Relaxed structures from a DFT study of Ag on Si's site in SiC (P63mc)

They can include metastable forms and reference structures, such as a clean host or a free molecule. Learned potentials proposed many of the starting structures, and made any amorphous part.

A periodic cell (AgC92Si91, charge +1, atomic moments summing to 1.2 μB), relaxed in r2SCAN:
184
Lattice="1.5389 7.9964 10.0772 10.7724 7.9964 0 -9.2335 10.6619 0" pbc="T T T"
Si 0 5.329 0
Si 6.155 5.333 0.003
Si -4.614 7.997 0.001
Si -1.54 7.994 0.006
Si 1.539 7.994 0.006
Si 4.614 7.999 0.001
Si -3.078 10.661 0.006
Si -0.001 10.66 0.007
Si 3.074 10.662 0.004
Si -4.609 13.329 0.001
Si -1.538 13.327 0.005
Si 1.541 13.328 0.004
Si 4.62 13.327 0.002
C 1.758 2.772 1.799
C 9.026 10.747 1.792
C 1.524 18.445 1.797
C 0.003 5.325 1.893
C 3.099 5.347 1.887
C -4.616 7.996 1.89
C -1.54 7.993 1.894
C 1.538 7.994 1.893
C 4.614 7.999 1.89
C 7.681 7.994 1.887
C -6.149 10.663 1.892
C -3.075 10.66 1.893
C -0.003 10.66 1.893
C 3.067 10.663 1.891
C 6.118 10.666 1.885
C -4.578 13.33 1.89
C -1.528 13.326 1.892
C 1.541 13.327 1.891
C 4.614 13.328 1.889
C 7.679 13.333 1.883
C -3.074 15.995 1.891
C -0.005 15.975 1.887
C 3.078 15.979 1.885
Si -1.544 4.466 2.532
Si 1.559 4.472 2.531
Si -3.077 7.115 2.527
Si 0 7.109 2.523
Si 3.08 7.118 2.524
Si 6.144 7.105 2.524
Si -4.608 9.771 2.527
Si -1.539 9.77 2.523
Si 1.532 9.772 2.522
Si 4.595 9.772 2.524
Si 7.645 9.763 2.529
Ag 10.774 9.782 2.511
Si -6.102 12.436 2.534
Si -3.058 12.434 2.526
Si 0.004 12.436 2.523
Si 3.076 12.438 2.522
Si 6.148 12.439 2.525
Si -4.606 15.105 2.524
Si -1.548 15.097 2.527
Si 1.537 15.098 2.528
Si 4.627 15.1 2.527
Si -0.038 17.751 2.537
Si 3.106 17.757 2.54
C 1.545 4.443 4.42
C -0.001 7.104 4.416
C 3.08 7.109 4.416
C -4.618 9.772 4.418
C -1.54 9.77 4.416
C 1.537 9.771 4.414
C 4.613 9.773 4.415
C 7.689 9.771 4.415
C -6.146 12.438 4.421
C -3.072 12.437 4.417
C 0.002 12.438 4.415
C 3.077 12.438 4.415
C 6.154 12.438 4.416
C 9.23 12.435 4.418
C -4.612 15.104 4.417
C -1.539 15.104 4.417
C 1.538 15.103 4.418
C 4.616 15.105 4.416
C 7.692 15.103 4.417
C -3.079 17.77 4.417
C -0.002 17.767 4.423
C 3.076 17.768 4.424
C 1.543 20.434 4.661
Si 0 5.329 5.04
Si -1.541 7.994 5.039
Si 1.539 7.996 5.035
Si 4.617 7.997 5.041
Si -3.078 10.66 5.038
Si -0.001 10.66 5.035
Si 3.074 10.662 5.037
Si 6.149 10.662 5.04
Si -4.606 13.329 5.044
Si -1.535 13.327 5.039
Si 1.539 13.325 5.041
Si 4.614 13.328 5.039
Si 7.688 13.329 5.044
Si -6.147 15.996 5.04
Si -3.076 15.993 5.044
Si -0.001 15.985 5.048
Si 3.077 15.985 5.048
Si 6.154 15.992 5.044
Si -1.544 18.657 5.048
Si 4.62 18.658 5.048
Si 9.206 10.67 5.072
Si 1.536 18.628 5.081
Si 3.109 21.336 5.071
C 1.539 7.995 6.924
C -3.082 10.66 6.923
C -0.002 10.662 6.924
C 3.078 10.663 6.924
C 6.158 10.662 6.924
C -4.612 13.328 6.93
C -1.538 13.33 6.925
C 1.539 13.326 6.928
C 4.617 13.331 6.923
C 7.693 13.328 6.93
C 10.77 13.324 6.925
C -6.149 15.992 6.927
C -3.076 15.994 6.931
C 0 15.989 6.935
C 3.077 15.989 6.934
C 6.155 15.994 6.93
C 9.231 15.991 6.924
C -4.615 18.659 6.927
C -1.54 18.658 6.933
C 4.615 18.657 6.932
C 1.538 18.643 6.963
C -0.011 21.327 6.957
C 3.091 21.329 6.957
Si -0.005 8.882 7.544
Si 3.081 8.885 7.548
Si -1.547 11.553 7.54
Si 4.623 11.555 7.542
Si -7.693 16.875 7.541
Si 1.539 11.551 7.551
Si 7.686 11.556 7.57
Si -3.075 14.217 7.559
Si 0.001 14.212 7.561
Si 3.078 14.211 7.561
Si 6.154 14.218 7.559
Si 9.232 14.216 7.557
Si -4.613 16.884 7.559
Si -1.538 16.88 7.564
Si 1.538 16.867 7.578
Si 4.615 16.879 7.564
Si 7.693 16.881 7.557
Si -3.079 19.549 7.56
Si -0.004 19.543 7.573
Si 3.081 19.544 7.571
Si 6.155 19.547 7.559
Si 1.54 22.213 7.566
Si 4.629 22.216 7.569
C 3.082 8.884 9.447
C 1.538 11.549 9.448
C -1.561 11.56 9.429
C 4.638 11.561 9.428
C 10.764 16.878 9.439
C 3.079 24.857 9.433
C -3.079 14.219 9.453
C 0 14.213 9.457
C 3.078 14.213 9.457
C 6.159 14.221 9.453
C 9.234 14.216 9.453
C -4.615 16.883 9.455
C -1.538 16.881 9.458
C 1.538 16.876 9.466
C 4.614 16.882 9.457
C 7.692 16.883 9.453
C -3.076 19.548 9.456
C -0.001 19.546 9.463
C 3.076 19.548 9.461
C 6.149 19.549 9.453
C -1.536 22.216 9.46
C 1.54 22.21 9.457
C 4.622 22.212 9.46
Si 1.535 7.991 10.024
Si -0.015 10.665 10.026
Si 3.096 10.671 10.035
Si -1.542 13.33 10.07
Si 4.622 13.332 10.072
Si 9.226 15.991 10.073
Si -4.613 18.658 10.076
Si 7.684 18.659 10.072
Si 1.535 23.985 10.074
Si 4.622 23.988 10.073

A periodic cell (AgC92Si91, charge -2, atomic moments summing to 0.6 μB), relaxed in r2SCAN:
184
Lattice="1.5389 7.9964 10.0772 10.7724 7.9964 0 -9.2335 10.6619 0" pbc="T T T"
Si 1.558 2.677 0.02
Si -3.082 5.325 0.002
Si 0.001 5.316 0.01
Si 3.085 5.329 0.006
Si 6.156 5.332 0.009
Si -4.62 7.999 0.006
Si -1.541 7.987 0.01
Si 1.539 7.989 0.011
Si 4.619 8 0.007
Si 7.697 7.995 0.007
Si -6.167 10.671 0.011
Si -3.082 10.662 0.009
Si -0.002 10.657 0.007
Si 3.073 10.662 0.007
Si 6.153 10.665 0.003
Si -4.618 13.335 0.01
Si -1.538 13.325 0.008
Si 1.544 13.328 0.005
Si 4.62 13.326 0.008
Si 0.003 15.986 0.006
Si 3.075 15.994 0.006
C 1.76 2.795 1.804
C 9.016 10.754 1.787
C 1.508 18.422 1.794
C 0.004 5.326 1.894
C 3.102 5.371 1.894
C -4.621 8.002 1.894
C -1.542 7.993 1.897
C 1.537 7.997 1.897
C 4.619 8.008 1.895
C 7.683 7.989 1.892
C -6.161 10.669 1.897
C -3.081 10.654 1.896
C -0.005 10.656 1.895
C 3.064 10.659 1.894
C 6.117 10.66 1.892
C -4.572 13.324 1.897
C -1.53 13.311 1.896
C 1.542 13.321 1.894
C 4.618 13.322 1.895
C 7.681 13.345 1.891
C -3.074 15.992 1.896
C -0.02 15.958 1.895
C 3.087 15.974 1.894
Si -1.545 4.427 2.517
Si 1.57 4.433 2.514
Si -3.085 7.11 2.525
Si -0.001 7.095 2.526
Si 3.087 7.119 2.525
Si 6.155 7.108 2.523
Si -4.631 9.78 2.525
Si -1.543 9.769 2.527
Si 1.532 9.771 2.527
Si 4.604 9.778 2.525
Si 7.681 9.774 2.517
Ag 10.78 9.778 2.521
Si -3.065 12.434 2.524
Si 0.005 12.434 2.523
Si 3.077 12.436 2.522
Si 6.156 12.432 2.52
Si -6.151 12.47 2.515
Si -4.613 15.104 2.519
Si -1.543 15.087 2.523
Si 1.536 15.102 2.52
Si 4.617 15.099 2.522
Si -0.007 17.752 2.52
Si 3.061 17.771 2.52
C 1.547 4.441 4.421
C -0.003 7.102 4.42
C 3.082 7.111 4.421
C -4.625 9.773 4.419
C -1.544 9.769 4.42
C 1.536 9.772 4.42
C 4.614 9.774 4.421
C 7.693 9.772 4.417
C -6.152 12.443 4.422
C -3.075 12.435 4.42
C 0.002 12.437 4.418
C 3.078 12.439 4.417
C 6.155 12.436 4.416
C 9.231 12.429 4.417
C -4.612 15.103 4.418
C -1.54 15.1 4.419
C 1.537 15.103 4.418
C 4.615 15.103 4.417
C 7.689 15.103 4.42
C -3.076 17.769 4.42
C -0.001 17.763 4.422
C 3.069 17.769 4.421
C 1.543 20.431 4.682
Si 0.002 5.313 5.034
Si -1.541 7.99 5.042
Si 1.538 7.991 5.042
Si 4.62 7.996 5.045
Si -3.086 10.659 5.039
Si -0.004 10.66 5.042
Si 3.077 10.661 5.044
Si 6.163 10.657 5.041
Si -4.621 13.325 5.041
Si -1.54 13.326 5.041
Si 1.539 13.329 5.042
Si 4.618 13.328 5.04
Si 7.699 13.319 5.04
Si -6.155 15.987 5.04
Si -3.078 15.992 5.043
Si -0.001 15.995 5.044
Si 3.073 15.999 5.042
Si 6.151 15.994 5.043
Si -1.531 18.661 5.041
Si 4.602 18.667 5.038
Si 9.251 10.643 5.068
Si 1.533 18.677 5.073
Si 3.063 21.313 5.067
C 1.538 7.989 6.927
C -3.086 10.659 6.924
C -0.004 10.659 6.926
C 3.079 10.662 6.927
C 6.157 10.661 6.927
C -4.61 13.329 6.934
C -1.538 13.331 6.925
C 1.539 13.326 6.929
C 4.616 13.333 6.923
C 7.69 13.327 6.933
C 10.768 13.317 6.925
C -6.145 15.991 6.929
C -3.074 15.995 6.934
C 0 15.987 6.937
C 3.077 15.989 6.935
C 6.151 15.995 6.932
C 9.228 15.986 6.928
C -4.614 18.659 6.933
C -1.536 18.658 6.936
C 4.612 18.66 6.933
C 1.538 18.629 6.973
C -0.021 21.332 6.969
C 3.104 21.336 6.97
Si -1.55 11.554 7.548
Si -0.004 8.878 7.558
Si 3.077 8.884 7.566
Si 1.538 11.548 7.566
Si 4.626 11.556 7.554
Si 7.691 11.551 7.579
Si -3.077 14.217 7.564
Si 0 14.212 7.565
Si 3.077 14.214 7.566
Si 6.155 14.217 7.563
Si 9.235 14.208 7.562
Si -7.694 16.864 7.55
Si -4.615 16.883 7.566
Si -1.535 16.883 7.566
Si 1.538 16.872 7.583
Si 4.612 16.885 7.564
Si 7.692 16.881 7.561
Si -3.075 19.548 7.565
Si 0.005 19.547 7.573
Si 3.072 19.549 7.571
Si 6.15 19.548 7.561
Si 1.541 22.202 7.57
Si 4.625 22.215 7.579
C 1.538 11.547 9.449
C -1.56 11.559 9.42
C 4.637 11.564 9.421
C 10.764 16.875 9.44
C 3.077 24.853 9.425
C 3.075 8.886 9.451
C -3.079 14.22 9.458
C -0.001 14.209 9.459
C 3.079 14.212 9.46
C 6.16 14.223 9.456
C 9.234 14.212 9.457
C -4.617 16.886 9.461
C -1.538 16.879 9.462
C 1.538 16.869 9.475
C 4.615 16.881 9.46
C 7.694 16.883 9.455
C -3.079 19.549 9.461
C -0.003 19.542 9.469
C 3.076 19.545 9.468
C 6.149 19.546 9.456
C -1.539 22.216 9.469
C 1.54 22.206 9.465
C 4.629 22.213 9.47
Si -0.014 10.66 10.068
Si 3.07 26.641 10.071

A periodic cell (AgC92Si91, atomic moments summing to 1.8 μB), relaxed in r2SCAN:
184
Lattice="1.5389 7.9964 10.0772 10.7724 7.9964 0 -9.2335 10.6619 0" pbc="T T T"
Si -3.083 5.334 0
Si -0.001 5.329 0.003
Si 3.083 5.334 -0.001
Si 6.157 5.333 0.004
Si -4.619 7.997 0.003
Si -1.542 7.993 0.007
Si 1.539 7.992 0.007
Si 4.617 7.999 0.003
Si 7.694 7.995 0.002
Si -6.157 10.662 0.004
Si -3.08 10.66 0.006
Si -0.002 10.657 0.006
Si 3.074 10.659 0.004
Si -4.612 13.328 0.004
Si -1.54 13.324 0.006
Si 1.54 13.324 0.004
Si 4.618 13.324 0.004
Si -0.001 15.985 0.001
Si 3.08 15.987 0.002
C 1.748 2.785 1.805
C 9.024 10.781 1.802
C 1.537 18.415 1.805
C 0 5.333 1.893
C 3.098 5.357 1.889
C -4.621 8.001 1.891
C -1.541 7.996 1.894
C 1.539 7.997 1.894
C 4.619 8.003 1.891
C 7.692 7.993 1.891
C -6.156 10.661 1.893
C -3.079 10.657 1.894
C -0.004 10.658 1.894
C 3.067 10.66 1.892
C 6.125 10.663 1.889
C -4.584 13.327 1.893
C -1.533 13.317 1.893
C 1.541 13.32 1.892
C 4.618 13.319 1.891
C 7.677 13.354 1.889
C -3.074 15.994 1.892
C -0.013 15.962 1.89
C 3.09 15.963 1.89
Si -1.556 4.471 2.524
Si 1.556 4.472 2.525
Si -3.085 7.121 2.523
Si -0.001 7.11 2.523
Si 3.085 7.121 2.523
Si 6.154 7.108 2.523
Si -4.619 9.773 2.523
Si -1.541 9.771 2.523
Si 1.533 9.772 2.522
Si 4.602 9.775 2.522
Si 7.662 9.769 2.524
Ag 10.771 9.771 2.513
Si -6.122 12.437 2.528
Si -3.064 12.432 2.524
Si 0.003 12.434 2.522
Si 3.078 12.435 2.522
Si 6.154 12.438 2.521
Si -4.61 15.105 2.522
Si -1.545 15.089 2.523
Si 1.539 15.095 2.522
Si 4.624 15.091 2.522
Si -0.019 17.739 2.527
Si 3.093 17.74 2.527
C 1.542 4.444 4.418
C -0.002 7.106 4.416
C 3.079 7.109 4.416
C -4.62 9.772 4.417
C -1.541 9.771 4.416
C 1.536 9.772 4.416
C 4.613 9.773 4.416
C 7.691 9.772 4.416
C -6.152 12.438 4.42
C -3.075 12.436 4.417
C 0 12.436 4.416
C 3.077 12.437 4.416
C 6.155 12.437 4.416
C 9.228 12.439 4.416
C -4.615 15.103 4.416
C -1.541 15.101 4.416
C 1.538 15.101 4.418
C 4.617 15.101 4.416
C 7.691 15.106 4.417
C -3.078 17.77 4.417
C -0.002 17.763 4.42
C 3.076 17.763 4.42
C 1.539 20.433 4.661
Si -0.003 5.327 5.037
Si -1.541 7.995 5.04
Si 1.538 7.995 5.038
Si 4.617 7.997 5.041
Si -3.081 10.659 5.038
Si -0.002 10.66 5.039
Si 3.075 10.661 5.039
Si 6.154 10.661 5.039
Si -4.613 13.327 5.041
Si -1.538 13.326 5.039
Si 1.538 13.325 5.04
Si 4.616 13.327 5.038
Si 7.69 13.329 5.042
Si -6.151 15.993 5.039
Si -3.077 15.992 5.041
Si -0.001 15.987 5.044
Si 3.077 15.987 5.043
Si 6.153 15.993 5.042
Si -1.539 18.657 5.043
Si 4.613 18.657 5.043
Si 9.213 10.671 5.068
Si 1.537 18.633 5.07
Si 3.098 21.334 5.068
C 1.539 7.993 6.926
C -3.083 10.659 6.923
C -0.003 10.661 6.926
C 3.078 10.661 6.926
C 6.157 10.66 6.925
C -4.613 13.326 6.93
C -1.54 13.329 6.924
C 1.538 13.325 6.928
C 4.617 13.329 6.924
C 7.692 13.328 6.931
C 10.769 13.322 6.923
C -6.15 15.99 6.925
C -3.078 15.993 6.929
C -0.001 15.988 6.933
C 3.077 15.988 6.933
C 6.154 15.994 6.93
C 9.232 15.991 6.927
C -4.616 18.658 6.928
C -1.54 18.657 6.932
C 4.614 18.656 6.931
C 1.537 18.64 6.959
C -0.014 21.328 6.957
C 3.091 21.329 6.957
Si -1.548 11.553 7.546
Si 4.622 11.553 7.546
Si -7.694 16.87 7.546
Si -0.002 8.882 7.556
Si 3.078 8.883 7.556
Si 1.538 11.55 7.556
Si 7.687 11.555 7.572
Si -3.077 14.216 7.56
Si -0.001 14.212 7.561
Si 3.078 14.211 7.561
Si 6.155 14.218 7.56
Si 9.234 14.215 7.559
Si -4.617 16.882 7.56
Si -1.539 16.879 7.563
Si 1.538 16.868 7.575
Si 4.615 16.879 7.562
Si 7.694 16.881 7.559
Si -3.079 19.547 7.561
Si -0.003 19.543 7.569
Si 3.077 19.543 7.569
Si 6.153 19.545 7.559
Si 1.538 22.21 7.566
Si 4.626 22.214 7.571
C -1.56 11.561 9.429
C 4.635 11.56 9.43
C 10.77 16.879 9.449
C 3.078 24.853 9.429
C 3.078 8.883 9.45
C 1.538 11.55 9.45
C -3.081 14.219 9.453
C -0.001 14.213 9.456
C 3.078 14.213 9.456
C 6.159 14.22 9.454
C 9.235 14.214 9.454
C -4.618 16.882 9.455
C -1.539 16.88 9.457
C 1.538 16.873 9.465
C 4.615 16.88 9.457
C 7.695 16.882 9.454
C -3.078 19.547 9.457
C -0.002 19.543 9.462
C 3.075 19.543 9.46
C 6.149 19.545 9.453
C -1.538 22.215 9.463
C 1.538 22.206 9.458
C 4.621 22.208 9.461
Si 1.538 7.977 10.047
Si -0.017 10.669 10.046
Si 3.092 10.669 10.047
Si 7.688 18.659 10.076

A periodic cell (AgC92Si91, charge +2, atomic moments summing to 0.6 μB), relaxed in r2SCAN:
184
Lattice="1.5389 7.9964 10.0772 10.7724 7.9964 0 -9.2335 10.6619 0" pbc="T T T"
Si 6.154 5.335 0.003
Si -4.613 7.997 0.002
Si -1.54 7.997 0.005
Si 1.54 7.998 0.003
Si 4.614 7.999 0.001
Si -3.078 10.66 0.004
Si 0 10.66 0.005
Si 3.078 10.661 0.002
Si -1.541 13.327 0.003
Si 1.541 13.327 0.003
Si 4.624 13.324 0.001
C 1.734 2.777 1.773
C 9.045 10.773 1.804
C 1.539 18.436 1.802
C 0.001 5.337 1.886
C 3.097 5.345 1.881
C -4.613 7.996 1.891
C -1.538 7.998 1.893
C 1.54 7.999 1.891
C 4.617 7.997 1.889
C 7.69 7.994 1.889
C -6.151 10.657 1.888
C -3.076 10.662 1.891
C 0 10.661 1.89
C 3.077 10.664 1.888
C 6.136 10.671 1.884
C -4.596 13.334 1.884
C -1.535 13.327 1.889
C 1.54 13.323 1.889
C 4.616 13.329 1.888
C 7.68 13.34 1.883
C -3.077 15.995 1.891
C -0.002 15.972 1.884
C 3.081 15.97 1.882
Si -1.54 4.491 2.543
Si 1.549 4.484 2.529
Si -3.073 7.124 2.532
Si 0.002 7.121 2.523
Si 3.077 7.122 2.525
Si 6.145 7.104 2.527
Si -4.604 9.772 2.528
Si -1.537 9.775 2.523
Si 1.537 9.776 2.52
Si 4.601 9.768 2.528
Si 7.656 9.755 2.544
Ag 10.786 9.777 2.514
Si -6.114 12.425 2.531
Si -3.067 12.432 2.527
Si 0.001 12.436 2.521
Si 3.077 12.438 2.521
Si 6.152 12.444 2.529
Si -4.61 15.107 2.526
Si -1.552 15.096 2.53
Si 1.539 15.094 2.527
Si 4.633 15.099 2.53
Si -0.035 17.745 2.545
Si 3.115 17.743 2.544
C 1.54 4.444 4.415
C -0.001 7.108 4.415
C 3.08 7.11 4.414
C -4.619 9.774 4.419
C -1.54 9.772 4.415
C 1.537 9.773 4.412
C 4.613 9.772 4.415
C 7.686 9.772 4.423
C -6.156 12.438 4.417
C -3.076 12.437 4.416
C 0 12.437 4.412
C 3.077 12.439 4.412
C 6.153 12.44 4.416
C 9.227 12.441 4.423
C -4.614 15.105 4.416
C -1.54 15.101 4.418
C 1.538 15.102 4.415
C 4.617 15.105 4.417
C 7.692 15.107 4.419
C -3.078 17.769 4.417
C -0.006 17.76 4.426
C 3.076 17.764 4.424
C 1.516 20.426 4.649
Si -0.001 5.338 5.043
Si -1.54 7.998 5.041
Si 1.539 7.998 5.034
Si 4.618 7.997 5.04
Si -3.076 10.66 5.039
Si -0.001 10.661 5.032
Si 3.074 10.662 5.034
Si 6.144 10.665 5.042
Si -4.607 13.33 5.041
Si -1.536 13.323 5.039
Si 1.538 13.323 5.038
Si 4.611 13.328 5.039
Si 7.684 13.335 5.048
Si -6.146 15.999 5.038
Si -3.075 15.992 5.045
Si 3.076 15.98 5.05
Si 6.154 15.994 5.047
Si 9.193 10.679 5.08
Si -0.002 15.978 5.05
Si 1.532 18.615 5.08
Si -1.546 18.653 5.055
Si 4.62 18.655 5.05
Si 3.106 21.341 5.062
C 1.54 7.995 6.923
C -3.08 10.661 6.927
C 0 10.66 6.923
C 3.078 10.662 6.921
C 6.156 10.662 6.924
C -4.614 13.327 6.927
C -1.539 13.328 6.926
C 1.538 13.327 6.924
C 4.617 13.333 6.922
C 7.692 13.331 6.933
C 10.77 13.325 6.926
C -6.15 15.991 6.924
C -3.076 15.993 6.931
C -0.001 15.987 6.934
C 3.078 15.989 6.934
C 6.155 15.996 6.931
C 9.232 15.993 6.927
C -4.614 18.658 6.926
C -1.539 18.658 6.935
C 4.615 18.658 6.931
C 3.081 21.325 6.949
C 1.538 18.645 6.961
C -0.013 21.33 6.961
Si -0.003 8.881 7.543
Si 3.083 8.883 7.542
Si -1.541 11.55 7.538
Si 1.539 11.554 7.541
Si 4.621 11.557 7.535
Si -7.692 16.877 7.538
Si 7.681 11.559 7.571
Si -3.075 14.216 7.558
Si 0.001 14.212 7.559
Si 3.077 14.213 7.558
Si 6.153 14.221 7.559
Si 9.232 14.218 7.558
Si -4.612 16.883 7.557
Si -1.537 16.879 7.565
Si 1.538 16.864 7.575
Si 4.615 16.88 7.563
Si 7.694 16.881 7.557
Si -3.079 19.548 7.559
Si -0.005 19.543 7.573
Si 3.081 19.541 7.57
Si 6.156 19.547 7.558
Si 1.537 22.215 7.566
Si 4.63 22.216 7.562
C 3.086 8.883 9.441
C -1.556 11.56 9.44
C 1.542 11.557 9.441
C 4.64 11.566 9.422
C 10.77 16.877 9.446
C 3.08 24.854 9.435
C -3.078 14.219 9.453
C -0.001 14.216 9.454
C 3.078 14.216 9.453
C 6.159 14.222 9.453
C 9.235 14.216 9.454
C -4.615 16.88 9.453
C -1.538 16.881 9.457
C 1.538 16.878 9.463
C 4.616 16.883 9.456
C 7.695 16.882 9.454
C -3.077 19.548 9.454
C -0.001 19.546 9.462
C 3.078 19.547 9.46
C 6.154 19.547 9.452
C -1.538 22.218 9.46
C 1.54 22.21 9.457
C 4.622 22.208 9.454
Si 1.544 7.99 10.02
Si 0.003 10.665 10.018
Si 3.097 10.673 10.008
Si -1.539 13.335 10.071
Si 1.539 13.334 10.07
Si 4.621 13.336 10.066
Si 9.228 15.989 10.073
Si -4.61 18.655 10.071
Si 7.688 18.655 10.071
Si -3.072 21.325 10.071
Si 1.534 23.985 10.073
Si 4.625 23.984 10.07

A periodic cell (AgC48Si47, charge +3), relaxed in HSE06:
96
Lattice="0 0 10.0772 9.2335 5.3309 0 0 10.6619 0" pbc="T T T"
C 1.719 2.771 1.805
C 7.484 8.132 1.794
C 0.008 10.423 1.794
C 4.617 2.673 1.878
C 0.002 5.347 1.881
C 3.083 5.335 1.876
C 6.149 5.332 1.886
C 1.533 7.988 1.871
C 4.59 8.006 1.878
C 3.088 10.659 1.882
C 6.141 10.671 1.873
C 7.688 13.307 1.878
Si 4.611 4.443 2.533
Si 1.534 4.505 2.548
Si 3.075 7.113 2.533
Si 6.102 7.089 2.541
Ag 9.209 7.101 2.494
Si 1.599 9.748 2.543
Si 4.624 9.769 2.525
Si 7.7 9.845 2.542
Si 3.128 12.405 2.548
Si 6.158 12.441 2.534
Si 9.229 12.451 2.528
Si 7.648 15.075 2.542
C 4.615 4.447 4.415
C 7.69 4.441 4.417
C 1.541 4.454 4.419
C 3.078 7.11 4.411
C 6.145 7.111 4.417
C 1.549 9.769 4.417
C 4.62 9.776 4.411
C 7.693 9.79 4.417
C 3.09 12.437 4.42
C 6.153 12.444 4.412
C 9.232 12.447 4.414
C 0.004 1.783 4.631
Si 4.628 2.676 5.048
Si 0.002 5.348 5.048
Si 3.087 5.341 5.048
Si 6.148 5.33 5.049
Si 1.542 7.988 5.043
Si 4.605 8.005 5.046
Si 7.639 8.036 5.05
Si 6.147 10.674 5.044
Si 7.692 13.322 5.045
Si 1.599 2.701 5.055
Si 0.005 10.601 5.052
Si 3.09 10.658 5.051
C 0.002 0.006 6.939
C 1.54 2.669 6.941
C 4.62 2.667 6.929
C 0.001 5.341 6.925
C 3.077 5.337 6.928
C 6.152 5.334 6.928
C 1.541 7.999 6.924
C 4.615 7.998 6.927
C 7.698 8.002 6.936
C 3.086 10.662 6.928
C 6.159 10.668 6.925
C 7.692 13.33 6.926
Si 0.003 3.574 7.542
Si 3.095 3.567 7.545
Si 7.683 6.217 7.542
Si 0.001 8.87 7.54
Si 6.141 8.898 7.541
Si 1.556 11.546 7.541
Si 6.156 3.556 7.556
Si 1.541 6.227 7.556
Si 4.614 6.224 7.557
Si 3.079 8.886 7.555
Si 4.623 11.554 7.557
Si 7.695 11.557 7.556
C 0.002 3.568 9.441
C 3.093 3.565 9.45
C 7.687 6.22 9.443
C 3.077 8.89 9.448
C 6.136 8.897 9.441
C 1.549 11.548 9.44
C 7.696 11.552 9.45
C 9.23 14.2 9.441
C 6.155 3.558 9.452
C 1.54 6.223 9.45
C 4.617 6.224 9.453
C 4.618 11.554 9.451
Si 0.003 0.001 9.996
Si 1.536 2.665 9.995
Si 7.693 8.006 9.996
Si 0.002 5.348 10.066
Si 3.076 5.342 10.066
Si 6.146 5.329 10.069
Si 1.546 7.998 10.059
Si 4.606 7.996 10.066
Si 3.09 10.66 10.066
Si 6.158 10.674 10.061
Si 4.622 13.324 10.067
Si 7.685 13.325 10.065

A periodic cell (AgC48Si47, charge +2, net moment 1 μB), relaxed in HSE06:
96
Lattice="0 0 10.0772 9.2335 5.3309 0 0 10.6619 0" pbc="T T T"
C 1.744 2.786 1.774
C 7.491 8.101 1.808
C 9.222 15.769 1.811
C 0.005 5.34 1.88
C 6.148 5.326 1.881
C 3.088 5.35 1.873
C 1.535 7.994 1.875
C 4.595 8.005 1.878
C 3.088 10.661 1.88
C 6.149 10.663 1.873
C 4.635 13.326 1.872
C 7.69 13.304 1.879
Ag 0.017 1.79 2.491
Si 4.61 4.439 2.519
Si 1.553 4.489 2.519
Si 3.079 7.115 2.525
Si 6.104 7.083 2.537
Si 1.589 9.758 2.541
Si 4.622 9.769 2.52
Si 7.705 9.825 2.538
Si 3.124 12.427 2.519
Si 6.161 12.436 2.525
Si 9.232 12.446 2.521
Si 7.649 15.07 2.538
C 1.538 4.448 4.403
C 4.612 4.44 4.406
C 3.072 7.108 4.407
C 6.136 7.103 4.415
C 1.54 9.769 4.417
C 4.615 9.771 4.409
C 7.691 9.776 4.416
C 3.082 12.435 4.403
C 6.152 12.434 4.407
C 9.231 12.438 4.409
C 7.681 15.089 4.416
C 9.205 7.09 4.62
Si 1.576 2.686 5.031
Si 0.001 5.336 5.04
Si 3.082 5.335 5.034
Si 6.144 5.323 5.043
Si 1.536 7.988 5.04
Si 4.601 8 5.041
Si 3.083 10.66 5.04
Si 6.147 10.663 5.039
Si 4.622 13.328 5.034
Si 7.69 13.311 5.042
Si 7.638 8.015 5.053
Si 9.222 15.934 5.055
C 1.538 2.665 6.922
C 0.001 5.332 6.92
C 3.078 5.337 6.914
C 6.153 5.328 6.923
C 1.538 7.995 6.923
C 4.61 7.997 6.924
C 7.688 7.999 6.938
C -0.001 10.653 6.94
C 3.08 10.662 6.921
C 6.154 10.661 6.922
C 4.622 13.324 6.914
C 7.692 13.32 6.925
Si 0.001 3.562 7.54
Si 3.097 3.565 7.531
Si 7.686 6.213 7.544
Si 6.141 8.891 7.546
Si 1.547 11.546 7.541
Si 9.232 14.199 7.547
Si 1.541 6.22 7.551
Si 4.616 6.221 7.551
Si 3.075 8.886 7.553
Si 7.694 11.546 7.552
Si 4.619 11.551 7.551
Si 6.157 14.213 7.551
C 0.009 3.563 9.437
C 3.103 3.569 9.416
C 1.542 6.222 9.446
C 4.62 6.224 9.446
C 7.689 6.216 9.443
C 0 8.87 9.446
C 3.078 8.889 9.447
C 6.143 8.892 9.444
C 7.698 11.548 9.447
C 1.551 11.553 9.438
C 4.62 11.551 9.446
C 6.161 14.215 9.447
Si 0.006 0.005 10.008
Si 1.563 2.68 10.001
Si 7.701 8 10.006
Si 0.004 5.339 10.065
Si 3.081 5.337 10.06
Si 6.148 5.326 10.066
Si 1.546 7.997 10.063
Si 4.61 7.995 10.067
Si 3.087 10.661 10.066
Si 6.159 10.669 10.062
Si 4.623 13.327 10.06
Si 7.69 13.322 10.068
